Relaxed structures: amorphous SiO2/HfO2 with an oxide layer of 75% Ba and 25% Pr

Each slab has the added oxide between SiO2 below and HfO2 above. Learned potentials melted, quenched and relaxed it. DFT then relaxed only its middle, for up to 12 steps.

A slab (Ba6Hf24O105Pr2Si24), relaxed in r2SCAN:
161
Lattice="10.5 0 0 0 10.5 0 0 0 31" pbc="T T F"
O 4.485 0.013 5.427
O 4.401 7.62 5.49
O 4.502 2.638 5.973
Si 3.951 9.093 6.026
O 2.312 8.982 6.067
O 3.802 5.15 6.169
Si 5.057 1.201 6.424
O 6.688 1.162 6.589
O 2.048 3.235 6.801
Si 3.596 3.694 6.818
Si 4.222 6.594 6.77
O 0.42 6.954 7.204
Si 1.615 8.083 7.276
O 10.227 4.294 7.427
O 8.996 0.065 7.476
O 5.656 6.439 7.513
O 4.698 9.013 7.49
O 8.428 6.353 7.702
O 2.917 7.122 7.685
Si 7.608 0.792 7.905
O 4.47 0.941 7.941
Si 0.862 3.185 7.902
Si 9.959 5.845 7.943
O 0.477 1.61 8.085
O 0.916 9.347 8.077
Si 10.395 0.1 8.338
O 4.059 3.789 8.365
Si 6.963 6.134 8.405
Si 5.059 10.08 8.637
O 6.933 4.547 8.695
O 8.03 2.126 8.777
O 6.671 10.283 8.804
O 1.39 3.783 9.328
O 10.249 6.024 9.51
Si 7.208 3.254 9.64
Si 3.034 3.466 9.665
O 2.857 1.819 9.833
O 6.794 6.999 9.782
O 10.136 10.434 9.935
O 4.284 9.96 10.014
O 5.872 2.496 10.233
Si 3.302 0.552 10.717
O 8.039 3.693 10.995
O 3.362 4.193 11.017
Si 10.281 6.558 11.046
O 0.413 8.099 11.041
O 2.05 10.162 11.125
Si 0.463 9.732 11.169
Si 7.229 7.093 11.347
O 8.73 6.602 11.525
O 6.422 0.315 11.7
Si 5.67 1.732 11.665
O 4.101 1.323 11.95
O 0.643 5.59 11.948
O 7.101 8.539 12.015
Ba 3.134 6.579 12.139
O 6.165 6.159 12.214
Ba 1.103 3.125 12.398
O 0.008 10.405 12.519
Si 7.872 3.367 12.599
O 4.474 8.922 12.564
Si 5.936 9.515 12.655
O 6.412 2.636 12.783
O 9.063 2.515 13.199
O 7.748 4.683 13.605
Si 6.391 5.581 13.716
Pr 8.623 0.078 13.752
O 5.182 4.582 14.097
O 1.572 7.546 14.08
O 9.2 8.308 14.087
O 6.33 10.038 14.137
O 2.478 4.624 14.18
Si 0.128 7.974 14.694
Ba 3.153 9.691 14.663
Si 3.858 4.052 14.83
O 6.513 6.69 14.898
O 3.872 6.875 14.91
O 3.763 2.451 15.075
O 0.661 2.148 15.43
O 0.535 9.377 15.5
O 10.474 6.663 15.71
Hf 2.002 6.129 15.804
Si 5.176 7.088 15.825
Ba 9.317 4.002 15.89
O 8.761 0.612 16.006
O 3.582 4.545 16.395
O 5.177 8.659 16.37
Hf 0.216 0.497 16.615
Hf 2.252 2.724 16.562
O 2.37 0.712 16.945
Ba 6.102 0.909 16.873
Ba 8.452 8.275 16.936
O 1.063 4.441 16.956
O 5.226 6.298 17.221
O 2.553 7.316 17.263
O 10.332 9.875 18.249
O 0.361 1.996 18.321
O 5.871 3.416 18.275
Hf 4.414 8.208 18.288
O 3.04 2.97 18.439
O 8.911 4.282 18.533
Hf 4.25 4.632 18.583
O 10.073 6.996 18.564
O 7.741 1.01 18.862
O 7.272 7.49 18.968
O 2.768 8.983 19.139
O 5.384 9.849 19.062
Hf 0.542 4.039 19.156
Hf 1.4 7.38 19.247
O 2.005 5.445 19.257
O 4.333 6.625 19.438
Pr 2.526 0.808 19.46
Hf 9.587 0.638 19.595
Hf 7.41 3.179 19.596
Hf 8.56 6.256 19.728
O 7.003 4.984 20.35
O 9.254 2.447 20.603
O 10.193 5.143 20.633
Hf 6.66 10.171 20.637
O 4.213 4.397 20.694
O 6.327 1.828 20.811
O 1.489 3.098 20.805
O 8.637 9.879 20.88
O 0.698 0.433 21.012
O 0.859 7.961 21.051
Hf 5.312 6.454 21.154
O 3.74 0.959 21.473
O 6.31 8.221 21.524
O 8.904 7.171 21.61
Hf 2.821 3.965 22.149
Hf 0.08 2.183 22.183
O 3.814 7.048 22.252
Hf 10.184 9.073 22.386
Hf 5.472 2.119 22.616
Hf 10.241 5.743 22.57
O 6.324 0.079 22.699
O 6.316 5.754 22.725
O 1.779 5.449 22.844
Hf 2.683 0.358 23.079
O 9.873 3.783 23.125
O 9.831 0.615 23.221
Hf 7.545 7.401 23.16
O 1.931 2.286 23.251
O 7.353 2.49 23.417
O 4.565 3.91 23.353
O 1.397 9.413 23.382
O 0.311 7.324 23.63
Hf 2.402 7.482 23.634
O 8.487 9.081 23.777
O 4.399 1.101 23.903
O 8.609 5.823 23.866
Hf 8.121 0.739 24.337
O 3.519 9.215 24.334
Hf 5.439 9.666 24.316
Hf 5.206 5.623 24.376
O 6.004 7.694 24.486
Hf 8.245 3.866 24.551
O 3.452 6.355 24.878
O 6.591 4.625 25.35
O 6.679 0.047 25.506
O 8.843 2.21 25.456

A slab (Ba6Hf24O105Pr2Si24), relaxed in r2SCAN:
161
Lattice="10.5 0 0 0 10.5 0 0 0 30" pbc="T T F"
O 0.985 2.749 5.365
O 1.237 5.369 5.491
O 4.037 5.784 5.562
O 2.121 0.061 5.739
O 10.129 0.573 5.739
O 2.299 7.861 5.716
O 9.185 4.072 5.947
Si 2.515 6.272 6.039
O 8.583 8.67 6.044
Si 1.067 1.28 6.074
O 7.373 2.01 6.127
Si 0.334 4.105 6.062
O 6.572 4.59 6.05
O 6.233 7.219 6.11
Si 5.492 5.781 6.376
Si 7.741 3.559 6.578
Si 1.964 9.177 6.614
O 6.373 9.893 6.583
Si 7.108 8.425 6.743
Si 9.562 9.841 6.652
Si 7.122 0.737 7.142
O 0.416 9.106 7.164
O 1.441 1.63 7.643
O 8.574 0.166 7.669
O 0.587 4.054 7.662
O 2.531 6.176 7.657
O 5.068 5.57 7.937
O 2.905 9.26 7.94
O 7.752 3.458 8.234
O 3.155 3.699 8.207
O 7.347 8.009 8.302
O 6.284 1.317 8.398
Si 1.657 3.068 8.379
Si 3.575 5.255 8.491
Si 6.807 2.606 9.281
Si 2.801 9.219 9.577
O 1.058 2.902 9.833
Si 7.957 8.372 9.77
O 5.68 3.552 9.955
O 1.496 8.324 9.955
O 3.667 5.17 10.119
O 9.373 7.645 10.115
O 4.158 8.529 10.166
O 8.225 9.922 10.155
O 2.675 0.176 10.281
O 7.566 1.936 10.544
O 6.737 7.896 10.747
Si 4.375 3.87 10.875
Si 0.248 8.043 10.958
O 5.854 10.375 11.044
Si 7.398 0.423 11.148
O 3.641 2.437 11.081
Si 5.398 8.802 11.195
Si 0.875 3.074 11.389
Si 2.896 1.071 11.636
O 0.606 6.654 11.769
O 9.899 3.496 11.874
O 1.841 4.276 11.866
O 0.034 9.178 12.042
O 1.344 1.659 12.052
O 4.726 4.409 12.382
O 7.909 0.443 12.663
Si 1.353 5.581 12.671
O 5.195 8.338 12.693
O 3.424 0.342 12.925
O 2.769 6.149 13.254
Si 9.569 3.989 13.43
Ba 7.588 7.415 13.355
Pr 10.105 0.418 13.5
O 8.261 4.872 13.615
Si 4.011 5.109 13.677
O 0.35 5.037 13.844
Ba 3.244 8.563 14.182
Ba 6.72 2.647 14.271
O 9.548 2.65 14.301
O 5.132 5.949 14.445
O 3.282 4.029 14.645
O 9.291 9.178 14.975
O 1.165 10.161 15.259
O 7.232 7.216 15.875
Si 0.055 9.21 15.999
O 6.918 1.421 16.295
Ba 9.376 5.7 16.309
Hf 5.78 6.078 16.424
Hf 2.719 4.344 16.548
O 6.812 4.455 16.532
O 0.691 7.779 16.463
Ba 3.275 0.482 16.624
O 4.388 8.678 16.76
O 3.681 5.969 16.873
Ba 7.307 9.534 17
O 0.842 3.884 17.146
O 3.89 2.96 17.203
O 10.084 9.748 17.479
Pr 7.078 2.766 18.134
O 5.637 6.686 18.438
Hf 3.852 7.843 18.456
O 9.391 7.02 18.572
O 5.333 1.178 18.7
O 2.054 1.525 18.733
O 9.297 2.002 18.743
O 1.984 6.835 18.676
Hf 0.456 8.265 18.657
O 2.354 9.359 18.821
Hf 0.559 2.981 18.945
Hf 3.924 2.626 19.224
O 2.468 4.019 19.398
O 7.689 4.808 19.456
O 7.611 9.924 19.59
O 5.299 3.887 19.7
O 4.793 9.048 19.786
O 0.093 4.569 20.048
O 0.131 9.721 20.137
Hf 9.06 0.616 20.239
Hf 5.889 5.737 20.175
Hf 9.066 5.97 20.228
Hf 5.824 0.094 20.301
Hf 1.922 0.222 20.28
Hf 1.961 5.725 20.313
O 3.878 6.515 20.61
O 3.788 1.319 20.797
O 7.362 1.638 20.812
O 0.469 1.7 20.765
O 0.419 7.04 20.783
O 7.38 6.957 20.858
O 2.123 0.414 22.422
O 5.632 0.418 22.419
O 9.133 0.417 22.415
O 2.121 5.666 22.423
O 5.63 5.671 22.419
O 9.127 5.67 22.426
O 2.126 2.938 22.621
O 5.628 2.942 22.612
O 9.127 2.945 22.613
O 2.136 8.191 22.618
O 5.635 8.194 22.61
O 9.138 8.192 22.618
Hf 0.374 1.824 22.904
Hf 3.878 1.827 22.907
Hf 7.38 1.826 22.901
Hf 0.385 7.075 22.912
Hf 3.884 7.078 22.905
Hf 7.384 7.077 22.906
Hf 2.126 4.41 24.007
Hf 5.63 4.412 24.001
Hf 9.127 4.41 24.006
Hf 2.136 9.66 24.007
Hf 5.637 9.66 24.002
Hf 9.137 9.663 24.002
O 0.379 0.449 24.376
O 3.881 0.451 24.375
O 7.389 0.451 24.37
O 0.373 3.258 24.433
O 3.88 3.262 24.432
O 7.376 3.261 24.429
O 0.378 5.699 24.384
O 3.877 5.702 24.373
O 7.375 5.703 24.379
O 0.389 8.507 24.439
O 3.891 8.51 24.433
O 7.384 8.511 24.431

A slab (Ba6Hf24O105Pr2Si24), relaxed in r2SCAN:
161
Lattice="10.5 0 0 0 10.5 0 0 0 29" pbc="T T F"
O 5.09 1.649 5.1
O 2.459 2.173 5.116
O 3.092 10.142 5.083
O 7.808 2.2 5.365
O 2.63 7.328 5.39
Si 3.602 1.123 5.585
O 6.095 4.151 5.627
O 10.441 2.784 5.68
O 9.418 0.23 5.843
Si 6.279 2.517 5.817
O 2.141 4.635 5.773
O 0.182 6.115 5.835
Si 3.26 8.761 5.933
Si 1.507 3.139 6.012
Si 9.194 1.832 6.142
Si 1.749 6.162 6.166
O 4.846 8.746 6.157
O 8.343 5.433 6.272
O 9.32 8.074 6.4
Si 6.777 5.261 6.617
O 6.265 6.781 6.572
O 7.219 9.412 6.695
Si 9.443 6.507 6.771
Si 8.832 9.543 6.796
Si 6.088 8.315 7.063
O 3.617 1.126 7.216
O 6.202 2.205 7.416
O 2.619 8.9 7.411
O 1.699 2.822 7.607
O 8.988 1.961 7.766
O 1.749 6.509 7.773
O 6.53 4.688 8.117
Si 3.077 2.262 8.243
O 4.138 3.494 8.344
O 9.324 9.931 8.295
O 9.465 6.393 8.403
Si 5.746 3.326 8.494
Si 2.61 7.685 8.485
O 5.972 8.357 8.695
O 3.969 6.852 8.799
Si 9.616 0.932 8.881
O 0.728 0.772 9.102
O 3.026 1.677 9.742
Si 5.203 7.332 9.748
O 10.132 4.007 9.768
Si 9.498 5.513 9.81
O 1.925 8.221 9.836
O 6.147 3.243 10.065
O 9.12 1.561 10.294
O 7.999 5.278 10.304
Si 1.621 1.151 10.388
O 5.618 5.91 10.373
Si 6.613 4.697 10.809
O 10.278 6.342 10.942
Si 9.904 2.891 10.999
O 4.875 8.306 10.983
O 0.97 2.334 11.235
Si 1.692 8.814 11.343
O 2.075 10.404 11.292
Ba 5.015 0.691 11.558
O 0.199 8.643 11.889
O 2.722 8.099 12.338
O 9.348 3.388 12.352
O 6.541 4.375 12.356
Si 10.021 7.167 12.375
Ba 2.503 5.201 12.466
Si 4.367 8.033 12.589
O 4.279 3.044 12.927
O 8.569 7.474 12.907
O 6.582 1.73 13.102
O 4.58 6.56 13.119
Si 5.886 3.176 13.319
O 4.976 9.296 13.335
O 0.5 6.444 13.433
Ba 8.422 9.961 14.06
Ba 6.808 6.352 14.695
O 5.981 3.77 14.802
Ba 9.318 2.818 14.995
O 0.061 0.225 15.124
Pr 3.737 3.444 15.425
Ba 5.375 10.443 15.687
Pr 0.282 6.389 15.85
O 2.115 4.979 15.853
O 8.72 5.088 15.935
O 7.455 8.522 15.893
O 7.72 1.212 16.03
O 3.199 1.416 16.026
O 1.319 8.556 16.261
Si 0.416 9.909 16.437
O 9.567 9.631 17.378
O 1.228 0.117 17.691
O 9.208 3.101 17.705
O 3.967 3.36 17.724
O 6.677 6.555 17.732
O 3.872 6.667 17.725
O 9.236 6.794 17.735
O 6.667 3.272 17.819
O 3.839 9.991 17.79
O 1.453 3.164 17.883
Hf 8.072 4.916 17.91
Hf 7.857 8.364 17.872
Hf 2.76 1.502 18.005
Hf 7.799 1.568 17.979
O 1.346 6.577 17.982
O 6.695 10.19 17.979
Hf 2.737 8.288 18.134
Hf 2.637 4.941 18.216
Hf 0.045 3.091 19.32
Hf 5.346 6.628 19.326
O 9.349 1.271 19.362
O 4.2 1.438 19.417
Hf 5.341 3.242 19.37
O 9.422 4.918 19.445
Hf 10.415 6.736 19.42
Hf 5.258 10.11 19.398
Hf 10.492 10.151 19.386
O 4.123 4.954 19.631
O 4.126 8.336 19.639
O 9.325 8.488 19.624
O 6.643 8.339 19.724
O 1.423 8.501 19.698
O 1.414 1.401 19.819
O 6.652 1.503 19.806
O 1.406 4.858 19.839
O 6.688 4.934 19.796
O 0.269 3.169 21.463
O 5.519 3.163 21.476
O 0.271 6.671 21.465
O 5.52 6.659 21.476
O 0.274 10.174 21.463
O 5.523 10.168 21.474
O 2.799 3.172 21.661
O 8.046 3.163 21.676
O 2.8 6.671 21.66
O 8.049 6.665 21.671
O 2.803 10.168 21.658
O 8.051 10.166 21.668
Hf 1.685 1.419 21.942
Hf 1.684 4.92 21.944
Hf 1.685 8.42 21.944
Hf 6.934 1.413 21.963
Hf 6.934 4.915 21.962
Hf 6.938 8.415 21.958
Hf 4.267 3.168 23.057
Hf 9.526 3.164 23.055
Hf 4.268 6.667 23.057
Hf 9.524 6.666 23.054
Hf 4.269 10.166 23.055
Hf 9.526 10.167 23.053
O 0.322 1.42 23.42
O 5.564 1.414 23.435
O 0.32 4.918 23.421
O 5.565 4.912 23.435
O 0.32 8.422 23.419
O 5.564 8.416 23.426
O 3.122 1.419 23.471
O 8.379 1.413 23.488
O 3.122 4.921 23.476
O 8.38 4.918 23.485
O 3.121 8.418 23.479
O 8.378 8.418 23.485

A slab (Ba6Hf24O105Pr2Si24), relaxed in r2SCAN:
161
Lattice="10.5 0 0 0 10.5 0 0 0 30" pbc="T T F"
O 4.387 8.602 5.386
O 2.157 7.042 5.526
O 7.006 9.18 5.551
O 1.742 9.541 5.604
O 4.971 0.527 5.796
O 9.665 8.575 5.814
Si 2.89 8.423 5.962
Si 5.517 9.542 6.103
O 5.868 2.868 6.241
O 10.315 5.756 6.206
O 10.125 0.453 6.334
O 2.182 4.626 6.266
O 7.888 6.806 6.31
O 8.047 4.34 6.41
Si 8.16 8.385 6.385
Si 0.329 9.527 6.424
O 3.144 2.26 6.549
Si 1.388 6 6.503
Si 4.702 1.822 6.707
O 0.4 2.81 6.724
Si 8.85 5.644 6.875
Si 1.938 3.24 7.029
Si 7.188 3.207 7.132
Si 9.874 1.693 7.306
O 8.286 2.009 7.288
O 3.113 8.473 7.579
O 5.635 9.435 7.716
O 1.496 6.551 8.035
O 8.072 8.752 7.979
O 0.643 9.047 7.962
O 4.987 1.571 8.3
O 8.966 5.626 8.498
Si 1.843 8.073 8.503
O 1.97 3.516 8.614
O 6.578 3.609 8.602
O 10.328 1.296 8.79
Si 6.776 9.222 8.843
Si 5.447 2.738 9.339
O 7.037 0.032 9.681
O 4.344 3.835 9.787
O 6.263 8.007 9.799
Si 2.818 3.232 9.968
Si 9.202 6.04 10.049
O 1.919 8.29 10.098
Si 10.138 1.151 10.397
O 3.022 1.734 10.404
O 9.931 7.492 10.354
O 10.07 4.811 10.633
O 6.062 2.165 10.734
O 7.789 6.112 10.833
O 0.129 10.147 10.83
O 8.654 1.445 10.948
Si 7.135 0.955 10.996
Si 0.532 8.537 10.993
O 2.138 4.239 11.075
Si 6.486 7.067 11.119
O 0.442 2.313 11.227
Si 0.593 3.929 11.503
O 5.266 6.203 11.678
O 6.693 0.218 12.321
O 6.964 8.114 12.294
Ba 2.723 0.533 12.48
O 0.876 8.274 12.524
Pr 5.234 3.845 12.59
O 0.474 4.366 13.017
Si 6.243 9.362 13.133
Ba 3.269 7.008 13.227
O 4.633 9.294 13.154
O 7.068 3.283 13.328
O 3.638 2.494 13.718
Ba 9.053 7.647 14.003
O 7.003 9.327 14.538
Si 0.347 4.487 14.641
O 5.018 4.918 14.999
O 9.552 5.33 15.005
O 0.229 2.933 15.171
O 1.761 5.097 15.186
O 4.418 7.455 15.527
Ba 7.496 3.727 15.612
Pr 3.256 3.2 15.768
Si 5.215 6.162 16.047
O 10.204 10.199 15.995
Ba 5.359 9.768 16.337
O 6.844 6.428 16.412
O 9.67 7.67 16.533
Hf 10.415 1.605 16.602
O 5.016 1.912 16.704
O 1.89 1.512 16.997
O 8.489 1.823 17.059
Si 10.03 9.125 17.183
Ba 1.653 6.621 17.414
O 4.528 5.745 17.502
Hf 8.154 7.074 17.924
O 0.777 8.967 18.204
O 8.789 9.182 18.273
O 0.195 3.25 18.392
O 6.494 8.341 18.421
Hf 5.035 1.985 18.627
O 3.298 3.205 18.581
O 6.75 3.2 18.625
O 3.489 8.153 18.597
O 10.29 0.86 18.681
O 9.572 5.87 18.769
O 6.545 0.614 19.032
Hf 1.736 1.696 19.025
Hf 8.346 1.748 19.034
Hf 5.072 7.03 19.02
O 3.642 0.572 19.137
O 6.989 6.012 19.228
O 1.699 5.48 19.751
Hf 10.432 4.484 19.887
Hf 3.072 9.363 20.15
Hf 7.071 9.449 20.137
Hf 10.319 9.575 20.061
Hf 3.212 4.345 20.233
Hf 6.629 4.368 20.215
O 1.5 0.23 20.396
O 4.808 5.574 20.382
O 8.605 0.312 20.481
O 8.566 3.336 20.47
O 1.586 3.024 20.65
O 5.039 3.01 20.612
O 8.6 8.219 20.618
O 5.099 8.51 20.627
O 1.454 8.256 20.673
O 3.297 4.219 22.282
O 6.799 4.216 22.281
O 10.296 4.218 22.28
O 3.304 9.464 22.277
O 6.798 9.468 22.279
O 10.305 9.47 22.276
O 3.3 1.691 22.468
O 6.795 1.69 22.472
O 10.297 1.693 22.474
O 3.298 6.94 22.478
O 6.802 6.938 22.469
O 10.294 6.942 22.475
Hf 1.548 2.808 22.761
Hf 5.047 2.81 22.763
Hf 8.546 2.808 22.763
Hf 1.547 8.056 22.76
Hf 5.051 8.056 22.761
Hf 8.547 8.058 22.76
Hf 3.3 0.22 23.859
Hf 6.797 0.223 23.863
Hf 10.299 0.221 23.861
Hf 3.295 5.47 23.868
Hf 6.798 5.472 23.865
Hf 10.293 5.471 23.866
O 1.545 4.175 24.236
O 5.045 4.178 24.238
O 8.545 4.178 24.236
O 1.552 9.425 24.232
O 5.051 9.428 24.234
O 8.552 9.431 24.228
O 1.552 1.366 24.284
O 5.045 1.371 24.291
O 8.546 1.371 24.29
O 1.541 6.617 24.29
O 5.05 6.619 24.288
O 8.544 6.622 24.295

A slab (Ba6Hf24O105Pr2Si24), relaxed in r2SCAN:
161
Lattice="10.5 0 0 0 10.5 0 0 0 30" pbc="T T F"
O 2.104 0.169 5.525
O 1.002 2.716 5.463
O 2.278 7.878 5.484
O 9.487 4.816 5.58
O 1.642 5.239 5.591
O 3.65 2.209 5.728
O 10.461 9.365 5.787
Si 0.465 4.179 6.005
Si 2.14 1.703 6.077
Si 1.547 9.244 6.066
O 7.857 9.764 6.133
O 6.905 5.936 6.228
O 4.192 6.049 6.17
Si 2.596 6.413 6.189
O 9.032 7.354 6.17
O 5.622 3.816 6.327
Si 8.516 5.862 6.441
O 6.033 1.217 6.499
Si 9.152 8.893 6.599
Si 4.952 2.414 6.675
Si 5.515 5.344 6.842
Si 6.982 0.121 7.202
O 0.287 3.91 7.595
O 2.01 1.713 7.713
O 2.138 6.531 7.744
O 1.738 9.137 7.67
O 8.753 5.523 8.005
O 6.092 9.52 8.031
O 8.085 0.843 8.185
O 4.447 2.524 8.226
O 9.304 9.105 8.234
O 5.449 5.414 8.478
O 3.814 0.083 8.593
Si 2.284 7.912 8.567
Si 9.769 4.477 8.695
Si 3.244 1.565 8.756
O 3.886 8.082 8.815
Si 4.805 9.402 9.002
Si 9.016 10.407 9.207
O 0.034 0.394 9.537
O 0.186 5.627 9.463
O 9.081 3.485 9.739
O 1.721 8.677 9.915
O 2.391 1.157 10.146
Si 5.538 5.403 10.101
Si 1.397 10.29 10.198
O 6.775 4.455 10.597
O 4.067 4.976 10.645
O 5.876 6.901 10.591
O 5.182 9.383 10.604
O 8.298 10.254 10.664
Si 0.225 5.814 11.044
Si 8.285 4.032 11.117
O 1.425 4.798 11.492
O 9.27 5.298 11.604
Si 5.679 8.148 11.582
O 0.432 7.297 11.658
O 1.157 10.063 11.79
Si 3.03 4.568 11.882
O 8.265 2.945 12.238
O 7.083 8.565 12.246
O 3.308 3.078 12.305
Si 8.105 9.845 12.284
Si 0.535 8.727 12.539
Ba 0.716 2.133 12.636
O 9.487 9.146 12.782
O 4.755 7.79 12.894
O 3.161 5.716 13.041
Ba 5.862 2.797 13.274
O 5.844 5.372 13.323
O 7.596 0.334 13.424
Si 4.578 6.269 13.609
O 1.292 8.437 13.874
Ba 0.118 6.085 14.184
O 0.885 3.847 14.271
O 1.487 1.304 15.08
Ba 6.864 8.095 15.243
O 4.377 6.465 15.257
O 8.448 6.113 15.578
O 6.73 3.094 15.823
Ba 2.606 9.565 15.775
Hf 1.303 3.006 15.916
O 3.209 3.97 15.854
O 1.871 6.416 15.989
Pr 7.726 0.896 16.151
Si 3.206 5.584 16.15
O 9.733 3.298 16.343
O 5.701 10.161 16.256
Hf 8.03 4.471 16.467
O 9.208 9.67 16.863
O 3.794 5.519 17.686
Ba 10.358 6.913 17.656
Pr 4.965 3.217 17.796
O 3.724 1.194 17.882
O 6.498 5.246 17.919
O 1.217 4.517 17.999
O 3.915 8.48 18.05
O 1.265 8.999 18.036
O 6.438 1.361 18.116
O 1.052 1.631 18.078
O 6.487 8.358 18.145
O 8.986 1.608 18.201
O 8.969 4.796 18.209
Hf 5.108 10.228 18.311
Hf 10.301 10.432 18.377
Hf 5.079 6.859 18.565
Hf 10.216 3.235 18.655
Hf 2.495 1.474 19.632
O 3.458 3.32 19.575
Hf 2.307 5.031 19.674
Hf 7.648 5.036 19.748
O 8.703 6.862 19.691
Hf 2.421 8.54 19.675
O 8.837 10.093 19.727
Hf 7.595 1.579 19.751
Hf 7.651 8.494 19.806
O 3.595 6.725 19.904
O 3.586 10.238 19.904
O 6.295 3.29 20.02
O 8.8 3.269 20.14
O 1.105 6.777 20.053
O 6.265 10.263 20.127
O 1.013 3.282 20.234
O 6.228 6.705 20.214
O 1.024 10.364 20.159
O 2.155 1.527 21.827
O 7.402 1.523 21.815
O 2.159 5.024 21.834
O 7.405 5.03 21.818
O 2.156 8.52 21.827
O 7.404 8.521 21.822
O 4.876 1.515 22.015
O 10.131 1.525 22.017
O 4.881 5.018 22.024
O 10.132 5.022 22.021
O 4.879 8.516 22.022
O 10.13 8.523 22.015
Hf 0.749 3.273 22.316
Hf 5.992 3.267 22.299
Hf 0.75 6.773 22.312
Hf 5.998 6.768 22.309
Hf 0.747 10.272 22.307
Hf 5.993 10.268 22.305
Hf 3.411 1.514 23.412
Hf 8.659 1.522 23.401
Hf 3.414 5.015 23.417
Hf 8.659 5.022 23.404
Hf 3.411 8.514 23.413
Hf 8.662 8.522 23.404
O 2.119 3.267 23.791
O 4.563 3.262 23.834
O 7.367 3.274 23.767
O 9.807 3.271 23.837
O 2.119 6.774 23.789
O 4.563 6.764 23.84
O 7.369 6.773 23.783
O 9.809 6.774 23.831
O 2.12 10.272 23.779
O 4.562 10.264 23.837
O 7.367 10.278 23.773
O 9.809 10.272 23.83

A slab (Ba6Hf24O105Pr2Si24), relaxed in r2SCAN:
161
Lattice="10.5 0 0 0 10.5 0 0 0 30" pbc="T T F"
O 3.56 4.599 5.419
O 1.228 3.155 5.622
O 5.62 2.829 5.746
O 6.222 5.467 5.674
O 1.014 5.761 5.772
O 0.452 0.403 6.017
O 6.392 0.08 6.13
Si 5.069 4.354 6.066
Si 2.032 4.522 6.071
O 8.871 6.285 6.087
O 6.923 8.059 6.195
O 0.21 8.219 6.277
Si 7.275 6.494 6.429
Si 0.953 1.858 6.583
Si 10.4 6.647 6.574
Si 6.131 1.59 6.698
Si 10.399 9.663 6.95
Si 7.186 9.444 7.009
O 8.786 9.761 7.12
O 2.431 1.623 7.193
O 7.603 1.926 7.257
O 10.278 2.245 7.637
O 4.848 4.446 7.673
O 2.263 4.556 7.683
O 5.017 1.381 7.851
O 8.531 4.134 8.013
O 7.056 6.276 8.02
Si 8.781 2.547 8.145
O 0.083 6.417 8.184
Si 3.51 1.493 8.385
O 0.661 9.747 8.395
O 6.623 9.384 8.545
Si 3.548 4.322 8.642
Si 7.683 5.137 8.951
O 3.064 0.186 9.194
O 3.448 2.837 9.289
O 8.806 2.032 9.648
O 6.529 4.297 9.724
Si 10.29 6.041 9.7
Si 1.679 10.012 9.677
O 3.675 5.388 9.794
O 8.726 5.758 10.003
O 0.663 4.728 10.124
Si 6.582 9.454 10.199
O 2.381 8.743 10.441
O 0.157 7.244 10.714
O 7.19 0.372 10.775
O 0.977 0.476 10.778
O 5.02 9.482 10.762
O 7.349 8.264 10.995
Si 8.172 1.636 11.059
O 5.169 2.197 11.116
Si 6.029 3.513 11.073
Si 3.745 8.615 11.322
Si 3.929 5.519 11.384
O 4.19 7.091 11.459
O 7.503 3 11.682
Si 1.023 4.421 11.669
O 5.21 4.675 11.918
O 0.865 2.874 12.034
O 2.545 4.903 12.035
O 9.342 1.203 12.076
Si 0.494 1.262 12.127
Si 0.033 7.056 12.322
O 10.499 5.38 12.577
Si 7.557 8.002 12.658
O 9.262 7.863 12.899
O 3.481 9.072 12.893
Pr 5.342 0.791 12.961
O 1.382 7.502 13.024
O 6.992 6.665 13.278
O 7.033 9.332 13.419
O 0.899 0.692 13.54
Si 2.75 7.846 13.878
O 3.709 6.616 14.114
O 6.884 1.805 14.166
Ba 7.895 4.422 14.217
O 3.828 1.778 14.387
Ba 8.866 0.335 14.776
Ba 2.753 4.307 14.771
O 2.223 8.51 15.215
Pr 2.425 0.258 15.456
Ba 5.929 7.667 15.732
Ba 10.229 7.501 16.236
Ba 5.583 2.174 16.333
O 8.016 6.098 16.272
O 4.537 4.64 16.437
O 0.452 10.193 16.532
O 0.967 4.747 16.6
O 7.814 3.428 16.653
O 8.058 9.283 16.663
O 4.323 10.131 16.676
Hf 7.797 4.916 17.831
O 2.426 1.048 18.195
Hf 4.361 5.016 18.307
O 6.108 6.105 18.317
O 2.65 6.314 18.308
O 5.92 8.743 18.347
Hf 0.712 10.209 18.43
O 9.375 0.74 18.466
O 6.183 0.763 18.481
Hf 1.085 4.906 18.479
O 9.622 5.697 18.502
Hf 7.734 9.868 18.458
Hf 4.312 10.033 18.631
O 5.461 3.455 18.816
O 10.193 8.507 18.758
O 2.398 9.058 18.86
O 2.835 3.826 19.032
O 0.51 3.209 19.514
O 7.953 3.269 19.571
Hf 2.384 2.099 19.87
Hf 6.096 7.402 19.922
O 7.881 8.483 19.932
Hf 9.437 2.048 19.97
Hf 6.245 2.112 19.962
Hf 9.441 7.102 19.986
Hf 2.755 7.427 19.986
O 4.246 1.092 20.288
O 4.409 8.617 20.258
O 0.798 0.778 20.401
O 4.343 6.068 20.375
O 0.892 6.309 20.389
O 7.802 0.791 20.511
O 7.75 6.043 20.468
O 2.551 2.022 22.083
O 6.053 2.025 22.08
O 9.545 2.028 22.084
O 2.567 7.271 22.076
O 6.06 7.274 22.076
O 9.553 7.276 22.082
O 2.559 4.744 22.275
O 6.059 4.746 22.278
O 9.559 4.75 22.285
O 2.556 9.996 22.272
O 6.06 9.999 22.271
O 9.558 9.998 22.274
Hf 0.806 0.612 22.565
Hf 4.307 0.613 22.56
Hf 7.807 0.617 22.563
Hf 0.811 5.859 22.565
Hf 4.311 5.862 22.562
Hf 7.808 5.865 22.568
Hf 2.557 3.275 23.668
Hf 6.056 3.276 23.668
Hf 9.555 3.277 23.672
Hf 2.561 8.524 23.661
Hf 6.06 8.527 23.66
Hf 9.558 8.528 23.666
O 0.801 1.98 24.038
O 4.306 1.982 24.035
O 7.8 1.984 24.041
O 0.816 7.23 24.032
O 4.315 7.233 24.033
O 7.805 7.235 24.04
O 0.811 4.422 24.098
O 4.305 4.425 24.093
O 7.806 4.427 24.097
O 0.809 9.671 24.091
O 4.308 9.675 24.085
O 7.81 9.677 24.088
